Relaxed structures: Fd-3m ScNi2(100) on Pna21 ZnSiN2(100)

4 cells of ScNi2(100) on 3 of ZnSiN2(100), with [011] along [001]; the film is strained by +3.8% and −3.1% in the plane and −0.1% along its normal. The learned potential PET-MAD placed the film on the substrate, for up to three pairs of terminations. DFT then relaxed up to 6 Å on each side of the interface, with the rest of the substrate held and the rest of the film rigid, and the same atoms of each slab alone.

The interface (84 N, 56 Ni, 28 Sc, 42 Si and 42 Zn atoms), relaxed in r2SCAN+rVV10:
252
Lattice="5.0186 0 0 0 18.733 0 0 0 43.2" pbc="T T F"
N 0.488 5.348 7.034
N 0.488 11.592 7.034
N 0.488 17.837 7.034
N 0.771 2.506 7.344
Zn 2.351 5.465 7.269
N 0.771 8.75 7.344
Zn 2.351 11.71 7.269
N 0.771 14.994 7.344
Zn 2.351 17.954 7.269
Si 2.385 2.41 7.593
Si 2.385 8.655 7.593
Si 2.385 14.899 7.593
N 3.296 3.793 7.811
N 3.296 10.037 7.811
N 3.296 16.281 7.811
Zn 5.017 0.754 7.862
Si 0.037 3.984 7.886
Zn 5.017 6.998 7.862
Si 0.037 10.228 7.886
Zn 5.017 13.242 7.862
Si 0.037 16.472 7.886
N 3.017 0.945 8.153
N 3.017 7.189 8.153
N 3.017 13.434 8.153
N 0.461 4.049 9.637
N 0.461 10.294 9.637
N 0.461 16.538 9.637
Zn 2.489 3.928 9.837
Zn 2.489 10.172 9.837
Zn 2.489 16.417 9.837
N 0.776 0.621 9.919
Si 2.495 0.766 9.854
N 0.776 6.866 9.919
Si 2.495 7.011 9.854
N 0.776 13.11 9.919
Si 2.495 13.255 9.854
N 3.289 5.623 10.491
N 3.289 11.867 10.491
N 3.289 18.112 10.491
Zn 0.011 2.342 10.616
Si 0.016 5.458 10.565
Zn 0.011 8.586 10.616
Si 0.016 11.702 10.565
Zn 0.011 14.831 10.616
Si 0.016 17.947 10.565
N 2.993 2.179 10.752
N 2.993 8.423 10.752
N 2.993 14.667 10.752
N 0.476 5.296 12.246
N 0.476 11.54 12.246
N 0.476 17.785 12.246
Si 2.506 2.341 12.43
Zn 2.51 5.467 12.374
Si 2.506 8.585 12.43
Zn 2.51 11.712 12.374
Si 2.506 14.83 12.43
Zn 2.51 17.956 12.374
N 0.771 2.505 12.519
N 0.771 8.749 12.519
N 0.771 14.994 12.519
N 3.28 3.739 13.101
N 3.28 9.984 13.101
N 3.28 16.228 13.101
Zn 0 0.777 13.246
Si 5.015 3.903 13.19
Zn 0 7.021 13.246
Si 5.015 10.148 13.19
Zn 0 13.266 13.246
Si 5.015 16.392 13.19
N 2.985 0.948 13.373
N 2.985 7.193 13.373
N 2.985 13.437 13.373
N 0.476 4.071 14.861
N 0.476 10.315 14.861
N 0.476 16.559 14.861
Si 2.506 0.781 15.045
Zn 2.51 3.899 14.988
Si 2.506 7.025 15.045
Zn 2.51 10.143 14.988
Si 2.506 13.27 15.045
Zn 2.51 16.388 14.988
N 0.771 0.617 15.133
N 0.771 6.862 15.133
N 0.771 13.106 15.133
N 3.28 5.627 15.716
N 3.28 11.871 15.716
N 3.28 18.116 15.716
Si 5.015 5.463 15.804
Si 5.015 11.707 15.804
Si 5.015 17.952 15.804
Zn 0 2.345 15.861
Zn 0 8.589 15.861
Zn 0 14.834 15.861
N 2.985 2.174 15.988
N 2.985 8.418 15.988
N 2.985 14.662 15.988
N 0.476 5.296 17.475
N 0.476 11.54 17.475
N 0.476 17.785 17.475
Zn 2.51 5.467 17.602
Zn 2.51 11.712 17.602
Zn 2.51 17.956 17.602
Si 2.506 2.341 17.659
N 0.771 2.505 17.748
Si 2.506 8.585 17.659
N 0.771 8.749 17.748
Si 2.506 14.83 17.659
N 0.771 14.994 17.748
N 3.28 3.739 18.33
N 3.28 9.984 18.33
N 3.28 16.228 18.33
Si 5.015 3.903 18.419
Si 5.015 10.148 18.419
Si 5.015 16.392 18.419
Zn 0 0.777 18.475
Zn 0 7.021 18.475
Zn 0 13.266 18.475
N 2.985 0.948 18.602
N 2.985 7.193 18.602
N 2.985 13.437 18.602
N 0.47 4.061 20.105
N 0.47 10.327 20.097
N 0.476 16.531 20.091
Si 2.489 0.771 20.229
Zn 2.503 3.925 20.209
Zn 2.495 10.152 20.178
Zn 2.5 16.334 20.203
Si 2.507 7.038 20.296
Si 2.497 13.298 20.273
N 0.762 0.605 20.352
N 0.767 6.857 20.398
N 0.762 13.129 20.374
N 3.284 11.888 20.893
N 3.282 18.09 20.851
N 3.278 5.626 20.972
Si 5.014 11.719 21.042
Si 5.01 17.933 21.005
Zn 5.011 2.337 21.123
Si 5.015 5.449 21.079
Zn 5.012 8.595 21.137
N 2.977 2.156 21.152
N 2.97 8.486 21.183
Zn 5.006 14.836 21.164
N 2.966 14.656 21.29
Zn 2.45 11.729 22.636
Zn 2.45 17.935 22.586
N 0.463 11.583 22.731
N 0.459 17.761 22.669
Si 2.486 2.227 22.798
N 0.479 5.243 22.768
Zn 2.526 5.385 22.9
Si 2.519 8.647 22.874
N 0.763 2.416 23.013
N 0.771 8.775 23.025
Si 2.481 14.788 22.992
N 0.743 15.006 23.061
N 3.284 3.579 23.581
N 3.059 7.198 23.63
N 3.26 10.095 23.58
N 3.242 16.247 23.623
N 2.942 0.82 23.789
Si 0.022 3.849 23.78
Zn 0.059 7.002 23.843
Si 0.027 10.184 23.782
Si 0.01 16.455 23.787
Zn 0.064 0.657 23.942
Zn 0.014 13.306 23.909
N 2.935 13.39 23.976
Sc 2.751 17.66 25.112
Sc 2.876 11.597 25.179
Sc 3.036 2.338 25.35
Sc 2.709 7.117 25.549
Ni 0.237 17.683 25.876
Ni 0.401 10.702 26.029
Ni 0.49 15.358 26.007
Ni 0.429 3.631 26.101
Ni 0.351 5.893 26.203
Ni 0.384 8.424 26.219
Sc 2.974 14.428 26.198
Ni 0.437 13.06 26.275
Ni 0.497 1.15 26.407
Sc 2.949 4.736 27.214
Sc 2.927 9.531 27.28
Sc 3.043 0.273 27.493
Ni 1.702 16.635 27.725
Ni 1.712 11.832 27.824
Ni 4.154 11.845 27.815
Ni 4.191 16.572 27.765
Ni 1.702 2.556 27.901
Ni 4.264 2.552 27.932
Ni 1.593 7.169 27.923
Ni 4.151 7.174 27.86
Sc 0.451 14.252 28.456
Sc 0.415 9.569 28.745
Sc 0.509 0.107 28.8
Sc 0.433 4.864 28.78
Ni 2.935 13.059 29.542
Ni 2.921 15.37 29.489
Ni 2.946 3.69 29.629
Ni 2.924 6.038 29.601
Ni 2.92 8.362 29.609
Ni 2.935 10.74 29.613
Ni 2.949 17.673 29.612
Ni 2.951 1.368 29.674
Sc 0.423 11.969 30.43
Sc 0.421 16.463 30.435
Sc 0.429 2.507 30.489
Sc 0.415 7.213 30.489
Ni 1.68 0.173 31.292
Ni 4.189 0.173 31.292
Ni 1.68 4.856 31.292
Ni 4.189 4.856 31.292
Ni 1.68 9.54 31.292
Ni 4.189 9.54 31.292
Ni 1.68 14.223 31.292
Ni 4.189 14.223 31.292
Sc 2.936 2.515 32.112
Sc 2.936 7.198 32.112
Sc 2.936 11.881 32.112
Sc 2.936 16.565 32.112
Ni 0.425 1.335 32.988
Ni 0.426 3.693 32.986
Ni 0.425 6.018 32.988
Ni 0.426 8.376 32.986
Ni 0.425 10.701 32.988
Ni 0.426 13.059 32.986
Ni 0.425 15.385 32.988
Ni 0.426 17.743 32.986
Sc 2.935 0.173 33.881
Sc 2.935 4.856 33.881
Sc 2.935 9.54 33.881
Sc 2.935 14.223 33.881
Ni 1.674 2.515 34.631
Ni 4.192 2.516 34.632
Ni 1.674 7.198 34.631
Ni 4.192 7.199 34.632
Ni 1.674 11.882 34.631
Ni 4.192 11.882 34.632
Ni 1.674 16.565 34.631
Ni 4.192 16.566 34.632
Sc 0.426 0.174 35.622
Sc 0.426 4.857 35.622
Sc 0.426 9.54 35.622
Sc 0.426 14.224 35.622
Ni 2.935 1.313 36.205
Ni 2.934 3.721 36.206
Ni 2.935 5.997 36.205
Ni 2.934 8.405 36.206
Ni 2.935 10.68 36.205
Ni 2.934 13.088 36.206
Ni 2.935 15.363 36.205
Ni 2.934 17.771 36.206

The strained slab of Fd-3m ScNi2(100) alone (56 Ni and 28 Sc atoms), relaxed in r2SCAN+rVV10:
84
Lattice="5.0186 0 0 0 18.733 0 0 0 24" pbc="T T F"
Sc 3.09 2.527 6.607
Sc 2.745 7.206 6.601
Sc 2.959 11.893 6.613
Sc 2.74 16.574 6.601
Ni 0.417 1.306 7.403
Ni 0.418 3.743 7.402
Ni 0.412 5.992 7.401
Ni 0.419 8.426 7.4
Ni 0.416 10.675 7.402
Ni 0.415 13.107 7.401
Ni 0.418 15.356 7.401
Ni 0.408 17.79 7.399
Sc 2.925 0.181 8.376
Sc 2.924 4.869 8.378
Sc 2.921 9.545 8.378
Sc 2.921 14.239 8.379
Ni 1.7 2.526 9.008
Ni 4.195 2.526 9.044
Ni 1.649 7.207 9.049
Ni 4.146 7.211 9.003
Ni 1.68 11.893 9.024
Ni 4.176 11.892 9.027
Ni 1.648 16.578 9.049
Ni 4.144 16.573 9.003
Sc 0.417 0.186 9.913
Sc 0.415 4.866 9.914
Sc 0.412 9.553 9.914
Sc 0.413 14.232 9.915
Ni 2.926 1.364 10.78
Ni 2.927 3.687 10.782
Ni 2.923 6.047 10.781
Ni 2.921 8.37 10.782
Ni 2.925 10.73 10.78
Ni 2.924 13.054 10.781
Ni 2.921 15.414 10.782
Ni 2.922 17.737 10.781
Sc 0.42 2.526 11.666
Sc 0.409 7.209 11.664
Sc 0.416 11.892 11.667
Sc 0.409 16.576 11.664
Ni 1.669 0.185 12.478
Ni 4.178 0.185 12.478
Ni 1.669 4.868 12.478
Ni 4.178 4.868 12.478
Ni 1.669 9.551 12.478
Ni 4.178 9.551 12.478
Ni 1.669 14.235 12.478
Ni 4.178 14.235 12.478
Sc 2.925 2.527 13.298
Sc 2.925 7.21 13.298
Sc 2.925 11.893 13.298
Sc 2.925 16.576 13.298
Ni 0.414 1.347 14.174
Ni 0.415 3.705 14.172
Ni 0.414 6.03 14.174
Ni 0.415 8.388 14.172
Ni 0.414 10.713 14.174
Ni 0.415 13.071 14.172
Ni 0.414 15.396 14.174
Ni 0.415 17.755 14.172
Sc 2.925 0.185 15.067
Sc 2.925 4.868 15.067
Sc 2.925 9.551 15.067
Sc 2.925 14.235 15.067
Ni 1.663 2.527 15.817
Ni 4.181 2.528 15.818
Ni 1.663 7.21 15.817
Ni 4.181 7.211 15.818
Ni 1.663 11.894 15.817
Ni 4.181 11.894 15.818
Ni 1.663 16.577 15.817
Ni 4.181 16.578 15.818
Sc 0.415 0.186 16.808
Sc 0.415 4.869 16.808
Sc 0.415 9.552 16.808
Sc 0.415 14.235 16.808
Ni 2.924 1.325 17.391
Ni 2.923 3.733 17.392
Ni 2.924 6.008 17.391
Ni 2.923 8.416 17.392
Ni 2.924 10.692 17.391
Ni 2.923 13.1 17.392
Ni 2.924 15.375 17.391
Ni 2.923 17.783 17.392

The interface (84 N, 56 Ni, 28 Sc, 42 Si and 42 Zn atoms), relaxed in r2SCAN+rVV10:
252
Lattice="5.0186 0 0 0 18.733 0 0 0 43.2" pbc="T T F"
N 0.488 5.348 7.029
N 0.488 11.592 7.029
N 0.488 17.837 7.029
N 0.771 2.506 7.338
Zn 2.351 5.465 7.264
N 0.771 8.75 7.338
Zn 2.351 11.71 7.264
N 0.771 14.994 7.338
Zn 2.351 17.954 7.264
Si 2.385 2.41 7.588
Si 2.385 8.655 7.588
Si 2.385 14.899 7.588
N 3.296 3.793 7.806
N 3.296 10.037 7.806
N 3.296 16.281 7.806
Zn 5.017 0.754 7.856
Si 0.037 3.984 7.881
Zn 5.017 6.998 7.856
Si 0.037 10.228 7.881
Zn 5.017 13.242 7.856
Si 0.037 16.472 7.881
N 3.017 0.945 8.148
N 3.017 7.189 8.148
N 3.017 13.434 8.148
N 0.461 4.049 9.632
N 0.461 10.294 9.632
N 0.461 16.538 9.632
Si 2.495 0.766 9.849
Zn 2.489 3.928 9.832
Si 2.495 7.011 9.849
Zn 2.489 10.172 9.832
Si 2.495 13.255 9.849
Zn 2.489 16.417 9.832
N 0.776 0.621 9.913
N 0.776 6.866 9.913
N 0.776 13.11 9.913
N 3.289 5.623 10.486
N 3.289 11.867 10.486
N 3.289 18.112 10.486
Zn 0.011 2.342 10.611
Si 0.016 5.458 10.559
Zn 0.011 8.586 10.611
Si 0.016 11.702 10.559
Zn 0.011 14.831 10.611
Si 0.016 17.947 10.559
N 2.993 2.179 10.747
N 2.993 8.423 10.747
N 2.993 14.667 10.747
N 0.476 5.296 12.241
N 0.476 11.54 12.241
N 0.476 17.785 12.241
Si 2.506 2.341 12.425
Zn 2.51 5.467 12.368
Si 2.506 8.585 12.425
Zn 2.51 11.712 12.368
Si 2.506 14.83 12.425
Zn 2.51 17.956 12.368
N 0.771 2.505 12.513
N 0.771 8.749 12.513
N 0.771 14.994 12.513
N 3.28 3.739 13.096
N 3.28 9.984 13.096
N 3.28 16.228 13.096
Zn 0 0.777 13.241
Si 5.015 3.903 13.184
Zn 0 7.021 13.241
Si 5.015 10.148 13.184
Zn 0 13.266 13.241
Si 5.015 16.392 13.184
N 2.985 0.948 13.368
N 2.985 7.193 13.368
N 2.985 13.437 13.368
N 0.476 4.071 14.856
N 0.476 10.315 14.856
N 0.476 16.559 14.856
Si 2.506 0.781 15.039
Zn 2.51 3.899 14.983
Si 2.506 7.025 15.039
Zn 2.51 10.143 14.983
Si 2.506 13.27 15.039
Zn 2.51 16.388 14.983
N 0.771 0.617 15.128
N 0.771 6.862 15.128
N 0.771 13.106 15.128
N 3.28 5.627 15.71
N 3.28 11.871 15.71
N 3.28 18.116 15.71
Si 5.015 5.463 15.799
Si 5.015 11.707 15.799
Si 5.015 17.952 15.799
Zn 0 2.345 15.855
Zn 0 8.589 15.855
Zn 0 14.834 15.855
N 2.985 2.174 15.982
N 2.985 8.418 15.982
N 2.985 14.662 15.982
N 0.476 5.296 17.47
N 0.476 11.54 17.47
N 0.476 17.785 17.47
Zn 2.51 5.467 17.597
Zn 2.51 11.712 17.597
Zn 2.51 17.956 17.597
Si 2.506 2.341 17.654
N 0.771 2.505 17.742
Si 2.506 8.585 17.654
N 0.771 8.749 17.742
Si 2.506 14.83 17.654
N 0.771 14.994 17.742
N 3.28 3.739 18.325
N 3.28 9.984 18.325
N 3.28 16.228 18.325
Si 5.015 3.903 18.413
Si 5.015 10.148 18.413
Si 5.015 16.392 18.413
Zn 0 0.777 18.47
Zn 0 7.021 18.47
Zn 0 13.266 18.47
N 2.985 0.948 18.597
N 2.985 7.193 18.597
N 2.985 13.437 18.597
N 0.471 4.07 20.089
N 0.478 10.305 20.092
N 0.468 16.559 20.092
Zn 2.492 3.908 20.171
Zn 2.513 10.143 20.208
Zn 2.495 16.408 20.192
Si 2.506 0.795 20.267
Si 2.501 7.032 20.255
Si 2.497 13.274 20.26
N 0.77 0.619 20.378
N 0.766 6.865 20.376
N 0.764 13.109 20.353
N 3.276 5.621 20.897
N 3.282 11.875 20.935
N 3.277 18.118 20.938
Si 5.006 5.457 21.04
Si 0.002 11.705 21.029
Zn 0.004 2.347 21.114
Zn 0.021 8.595 21.146
Zn 4.999 14.833 21.102
Si 5.014 17.947 21.052
N 2.985 2.227 21.16
N 2.997 8.419 21.192
N 2.965 14.69 21.18
N 0.439 5.278 22.72
Zn 2.436 5.424 22.671
N 0.503 11.54 22.691
N 0.463 17.759 22.735
Si 2.546 2.339 22.838
Zn 2.543 11.667 22.8
Si 2.453 14.804 22.832
Zn 2.526 17.98 22.806
Si 2.56 8.52 22.875
N 0.788 2.491 23.008
N 0.723 14.954 22.978
N 0.823 8.743 23.065
N 3.361 9.928 23.521
N 3.247 3.783 23.626
N 3.106 0.947 23.657
N 3.249 16.164 23.667
Si 0.022 3.91 23.78
N 2.981 7.059 23.764
Si 0.076 10.204 23.772
N 2.996 13.454 23.786
Si 0.026 16.372 23.765
Zn 0.114 0.742 23.921
Zn 4.99 7.008 23.89
Zn 4.994 13.165 23.885
Ni 1.987 17 25.022
Ni 1.948 3.173 25.072
Ni 1.974 12.517 25.104
Ni 1.863 7.694 25.202
Sc 3.018 5.455 25.363
Sc 3.183 14.77 25.515
Sc 2.808 0.688 25.615
Sc 2.797 10.095 25.55
Ni 0.293 11.148 26.051
Ni 0.267 4.281 26.21
Ni 0.381 15.927 26.319
Ni 0.386 18.241 26.332
Ni 0.401 1.952 26.427
Ni 0.279 6.589 26.499
Ni 0.313 8.844 26.498
Ni 0.369 13.468 26.518
Sc 2.9 3.125 27.364
Sc 2.894 7.71 27.428
Sc 2.912 12.448 27.399
Sc 2.915 17.077 27.416
Ni 1.559 0.7 28.118
Ni 4.103 0.706 28.084
Ni 1.527 5.359 28.122
Ni 4.085 5.355 28.107
Ni 1.531 10.141 28.104
Ni 4.056 10.142 28.083
Ni 1.601 14.795 28.097
Ni 4.159 14.792 28.122
Sc 0.358 3.051 28.943
Sc 0.353 7.768 28.962
Sc 0.368 12.417 28.959
Sc 0.377 17.118 28.972
Ni 2.847 1.887 29.813
Ni 2.83 4.237 29.84
Ni 2.832 6.567 29.822
Ni 2.831 8.936 29.824
Ni 2.828 11.258 29.829
Ni 2.849 13.613 29.826
Ni 2.854 15.938 29.833
Ni 2.85 18.298 29.831
Sc 0.327 0.725 30.716
Sc 0.327 5.408 30.716
Sc 0.327 10.092 30.716
Sc 0.327 14.775 30.716
Ni 1.568 3.067 31.52
Ni 4.098 3.067 31.516
Ni 1.568 7.751 31.52
Ni 4.098 7.75 31.516
Ni 1.568 12.434 31.52
Ni 4.098 12.434 31.516
Ni 1.568 17.117 31.52
Ni 4.098 17.117 31.516
Sc 2.837 0.752 32.326
Sc 2.837 5.435 32.326
Sc 2.837 10.118 32.326
Sc 2.837 14.802 32.326
Ni 0.324 1.881 33.239
Ni 0.323 4.227 33.247
Ni 0.324 6.564 33.239
Ni 0.323 8.91 33.247
Ni 0.324 11.247 33.239
Ni 0.323 13.594 33.247
Ni 0.324 15.93 33.239
Ni 0.323 18.277 33.247
Sc 2.837 3.138 34.025
Sc 2.837 7.821 34.025
Sc 2.837 12.505 34.025
Sc 2.837 17.188 34.025
Ni 1.62 0.723 34.907
Ni 4.048 0.722 34.91
Ni 1.62 5.406 34.907
Ni 4.048 5.405 34.91
Ni 1.62 10.089 34.907
Ni 4.048 10.088 34.91
Ni 1.62 14.773 34.907
Ni 4.048 14.771 34.91
Sc 0.327 3.113 35.735
Sc 0.327 7.796 35.735
Sc 0.327 12.479 35.735
Sc 0.327 17.163 35.735
Ni 2.838 2.323 36.216
Ni 2.838 7.006 36.216
Ni 2.838 11.689 36.216
Ni 2.838 16.373 36.216

The strained slab of Fd-3m ScNi2(100) alone (56 Ni and 28 Sc atoms), relaxed in r2SCAN+rVV10:
84
Lattice="5.0186 0 0 0 18.733 0 0 0 25.6" pbc="T T F"
Ni 1.903 3.052 7.252
Ni 1.903 7.735 7.252
Ni 1.903 12.421 7.252
Ni 1.904 17.102 7.252
Sc 2.997 0.713 7.639
Sc 2.997 5.396 7.639
Sc 2.992 10.08 7.64
Sc 3 14.763 7.638
Ni 0.328 1.913 8.562
Ni 0.329 4.195 8.562
Ni 0.328 6.596 8.562
Ni 0.329 8.878 8.562
Ni 0.328 11.28 8.562
Ni 0.329 13.562 8.562
Ni 0.329 15.963 8.562
Ni 0.329 18.245 8.562
Sc 2.904 3.056 9.475
Sc 2.904 7.739 9.475
Sc 2.904 12.424 9.475
Sc 2.904 17.106 9.475
Ni 1.585 0.713 10.202
Ni 4.105 0.712 10.217
Ni 1.585 5.396 10.202
Ni 4.105 5.396 10.217
Ni 1.585 10.079 10.202
Ni 4.104 10.079 10.216
Ni 1.585 14.763 10.202
Ni 4.105 14.763 10.218
Sc 0.37 3.056 11.084
Sc 0.37 7.739 11.084
Sc 0.37 12.422 11.085
Sc 0.369 17.106 11.085
Ni 2.841 1.879 11.938
Ni 2.841 4.237 11.945
Ni 2.842 6.562 11.938
Ni 2.841 8.92 11.945
Ni 2.842 11.245 11.938
Ni 2.841 13.603 11.945
Ni 2.841 15.929 11.938
Ni 2.841 18.287 11.945
Sc 0.331 0.716 12.828
Sc 0.331 5.399 12.828
Sc 0.331 10.082 12.828
Sc 0.331 14.765 12.828
Ni 1.571 3.058 13.632
Ni 4.102 3.058 13.628
Ni 1.571 7.741 13.632
Ni 4.102 7.741 13.628
Ni 1.571 12.424 13.632
Ni 4.102 12.424 13.628
Ni 1.571 17.108 13.632
Ni 4.102 17.108 13.628
Sc 2.84 0.742 14.438
Sc 2.84 5.426 14.438
Sc 2.84 10.109 14.438
Sc 2.84 14.792 14.438
Ni 0.328 1.871 15.351
Ni 0.327 4.217 15.359
Ni 0.328 6.554 15.351
Ni 0.327 8.901 15.359
Ni 0.328 11.238 15.351
Ni 0.327 13.584 15.359
Ni 0.328 15.921 15.351
Ni 0.327 18.267 15.359
Sc 2.84 3.129 16.137
Sc 2.84 7.812 16.137
Sc 2.84 12.495 16.137
Sc 2.84 17.178 16.137
Ni 1.624 0.713 17.019
Ni 4.051 0.712 17.022
Ni 1.624 5.397 17.019
Ni 4.051 5.395 17.022
Ni 1.624 10.08 17.019
Ni 4.051 10.079 17.022
Ni 1.624 14.763 17.019
Ni 4.051 14.762 17.022
Sc 0.331 3.103 17.847
Sc 0.331 7.787 17.847
Sc 0.331 12.47 17.847
Sc 0.331 17.153 17.847
Ni 2.841 2.313 18.328
Ni 2.841 6.997 18.328
Ni 2.841 11.68 18.328
Ni 2.841 16.363 18.328

The interface (84 N, 56 Ni, 28 Sc, 42 Si and 42 Zn atoms), relaxed in r2SCAN+rVV10:
252
Lattice="5.0186 0 0 0 18.733 0 0 0 43.2" pbc="T T F"
N 0.488 5.348 7.009
N 0.488 11.592 7.009
N 0.488 17.837 7.009
Zn 2.351 5.465 7.244
Zn 2.351 11.71 7.244
Zn 2.351 17.954 7.244
N 0.771 2.506 7.319
N 0.771 8.75 7.319
N 0.771 14.994 7.319
Si 2.385 2.41 7.568
Si 2.385 8.655 7.568
Si 2.385 14.899 7.568
Zn 5.017 0.754 7.837
N 3.296 3.793 7.787
Zn 5.017 6.998 7.837
N 3.296 10.037 7.787
Zn 5.017 13.242 7.837
N 3.296 16.281 7.787
Si 0.037 3.984 7.862
Si 0.037 10.228 7.862
Si 0.037 16.472 7.862
N 3.017 0.945 8.129
N 3.017 7.189 8.129
N 3.017 13.434 8.129
N 0.461 4.049 9.613
N 0.461 10.294 9.613
N 0.461 16.538 9.613
Si 2.495 0.766 9.829
Zn 2.489 3.928 9.812
Si 2.495 7.011 9.829
Zn 2.489 10.172 9.812
Si 2.495 13.255 9.829
Zn 2.489 16.417 9.812
N 0.776 0.621 9.894
N 0.776 6.866 9.894
N 0.776 13.11 9.894
Si 0.016 5.458 10.54
N 3.289 5.623 10.467
Si 0.016 11.702 10.54
N 3.289 11.867 10.467
Si 0.016 17.947 10.54
N 3.289 18.112 10.467
Zn 0.011 2.342 10.591
Zn 0.011 8.586 10.591
Zn 0.011 14.831 10.591
N 2.993 2.179 10.727
N 2.993 8.423 10.727
N 2.993 14.667 10.727
N 0.476 5.296 12.222
N 0.476 11.54 12.222
N 0.476 17.785 12.222
Zn 2.51 5.467 12.349
Zn 2.51 11.712 12.349
Zn 2.51 17.956 12.349
Si 2.506 2.341 12.405
Si 2.506 8.585 12.405
Si 2.506 14.83 12.405
N 0.771 2.505 12.494
N 0.771 8.749 12.494
N 0.771 14.994 12.494
N 3.28 3.739 13.077
N 3.28 9.984 13.077
N 3.28 16.228 13.077
Zn 0 0.777 13.222
Si 5.015 3.903 13.165
Zn 0 7.021 13.222
Si 5.015 10.148 13.165
Zn 0 13.266 13.222
Si 5.015 16.392 13.165
N 2.985 0.948 13.349
N 2.985 7.193 13.349
N 2.985 13.437 13.349
N 0.476 4.071 14.836
N 0.476 10.315 14.836
N 0.476 16.559 14.836
Si 2.506 0.781 15.02
Zn 2.51 3.899 14.963
Si 2.506 7.025 15.02
Zn 2.51 10.143 14.963
Si 2.506 13.27 15.02
Zn 2.51 16.388 14.963
N 0.771 0.617 15.108
N 0.771 6.862 15.108
N 0.771 13.106 15.108
N 3.28 5.627 15.691
N 3.28 11.871 15.691
N 3.28 18.116 15.691
Zn 0 2.345 15.836
Si 5.015 5.463 15.78
Zn 0 8.589 15.836
Si 5.015 11.707 15.78
Zn 0 14.834 15.836
Si 5.015 17.952 15.78
N 2.985 2.174 15.963
N 2.985 8.418 15.963
N 2.985 14.662 15.963
N 0.476 5.296 17.451
N 0.476 11.54 17.451
N 0.476 17.785 17.451
Si 2.506 2.341 17.634
Zn 2.51 5.467 17.578
Si 2.506 8.585 17.634
Zn 2.51 11.712 17.578
Si 2.506 14.83 17.634
Zn 2.51 17.956 17.578
N 0.771 2.505 17.723
N 0.771 8.749 17.723
N 0.771 14.994 17.723
N 3.28 3.739 18.305
N 3.28 9.984 18.305
N 3.28 16.228 18.305
Si 5.015 3.903 18.394
Si 5.015 10.148 18.394
Si 5.015 16.392 18.394
Zn 0 0.777 18.451
Zn 0 7.021 18.451
Zn 0 13.266 18.451
N 2.985 0.948 18.578
N 2.985 7.193 18.578
N 2.985 13.437 18.578
N 0.493 4.07 20.049
N 0.479 10.307 20.064
N 0.484 16.546 20.059
Zn 2.52 3.885 20.198
Si 2.507 7.026 20.249
Zn 2.518 10.138 20.224
Zn 2.519 16.395 20.204
N 0.79 0.624 20.314
Si 2.53 0.789 20.265
N 0.771 6.874 20.306
N 0.767 13.115 20.338
Si 2.509 13.263 20.263
N 3.281 5.617 20.894
N 3.291 18.112 20.939
Zn 0.031 2.349 21.034
Si 5.015 5.473 20.96
Si 5.013 11.706 20.989
N 3.275 11.868 20.967
Si 0.008 17.959 20.961
Zn 5.014 8.571 21.058
Zn 5.018 14.831 21.08
N 3.033 2.182 21.212
N 2.993 8.406 21.218
N 2.987 14.665 21.205
N 0.502 5.315 22.598
N 0.515 11.518 22.638
N 0.539 17.787 22.6
Zn 2.513 5.417 22.791
Si 2.603 2.334 22.926
N 0.856 2.492 22.903
Si 2.526 8.49 22.922
N 0.784 8.678 22.949
Si 2.534 14.82 22.892
Zn 2.553 17.949 22.92
Zn 2.538 11.7 22.971
N 0.793 14.992 23
Zn 0.051 0.76 23.576
N 3.382 3.756 23.59
Si 0.109 3.922 23.554
N 3.332 9.91 23.599
Si 0.06 10.121 23.594
N 3.332 16.192 23.592
Si 0.014 16.471 23.595
Zn 4.984 13.131 23.734
Zn 4.891 6.959 23.758
N 2.919 7.068 23.845
N 3.043 0.934 23.853
N 2.996 13.477 23.915
Ni 1.649 6.382 25.244
Ni 0.923 8.652 25.377
Ni 1.616 13.229 25.423
Ni 1.062 15.559 25.351
Ni 0.871 17.957 25.393
Ni 1.12 1.588 25.54
Ni 0.89 10.97 25.505
Ni 1.036 4.011 25.587
Sc 3.659 14.781 25.637
Sc 3.566 4.662 25.682
Sc 3.419 9.772 25.802
Sc 3.502 0.502 25.853
Ni 4.851 7.306 26.969
Ni 4.867 12.337 27.008
Ni 2.259 16.798 27.048
Ni 4.861 2.7 27.145
Ni 2.312 7.504 27.098
Ni 4.819 16.784 27.055
Ni 2.332 2.801 27.17
Ni 2.334 12 27.16
Sc 0.98 9.749 27.748
Sc 1.04 0.4 27.796
Sc 1.085 5.151 27.787
Sc 1.114 14.457 27.755
Ni 3.638 3.932 28.742
Ni 3.586 6.266 28.694
Ni 3.646 8.604 28.666
Ni 3.701 10.953 28.688
Ni 3.583 13.295 28.724
Ni 3.588 15.631 28.695
Ni 3.568 17.966 28.681
Ni 3.58 1.565 28.756
Sc 1.097 2.766 29.593
Sc 1.094 7.456 29.563
Sc 1.093 12.103 29.563
Sc 1.093 16.78 29.577
Ni 2.337 0.388 30.414
Ni 4.858 0.378 30.411
Ni 2.35 5.102 30.409
Ni 4.862 5.112 30.417
Ni 2.379 9.774 30.377
Ni 4.881 9.764 30.406
Ni 2.341 14.459 30.407
Ni 4.847 14.461 30.405
Sc 3.607 2.747 31.204
Sc 3.607 7.43 31.204
Sc 3.607 12.114 31.204
Sc 3.607 16.797 31.204
Ni 1.098 1.581 32.103
Ni 1.099 3.91 32.104
Ni 1.098 6.264 32.103
Ni 1.099 8.594 32.104
Ni 1.098 10.947 32.103
Ni 1.099 13.277 32.104
Ni 1.098 15.631 32.103
Ni 1.099 17.96 32.104
Sc 3.606 0.405 32.958
Sc 3.606 5.088 32.958
Sc 3.606 9.771 32.958
Sc 3.606 14.454 32.958
Ni 4.866 2.747 33.845
Ni 4.866 7.431 33.845
Ni 4.866 12.114 33.845
Ni 4.866 16.797 33.845
Ni 2.341 2.744 33.851
Ni 2.341 7.427 33.851
Ni 2.341 12.11 33.851
Ni 2.341 16.794 33.851
Sc 1.096 0.401 34.502
Sc 1.096 5.085 34.502
Sc 1.096 9.768 34.502
Sc 1.096 14.451 34.502
Ni 3.615 1.534 35.472
Ni 3.607 3.956 35.475
Ni 3.615 6.217 35.472
Ni 3.607 8.639 35.475
Ni 3.615 10.9 35.472
Ni 3.607 13.322 35.475
Ni 3.615 15.584 35.472
Ni 3.607 18.006 35.475
Sc 1.095 2.74 36.266
Sc 1.095 7.423 36.266
Sc 1.095 12.106 36.266
Sc 1.095 16.79 36.266
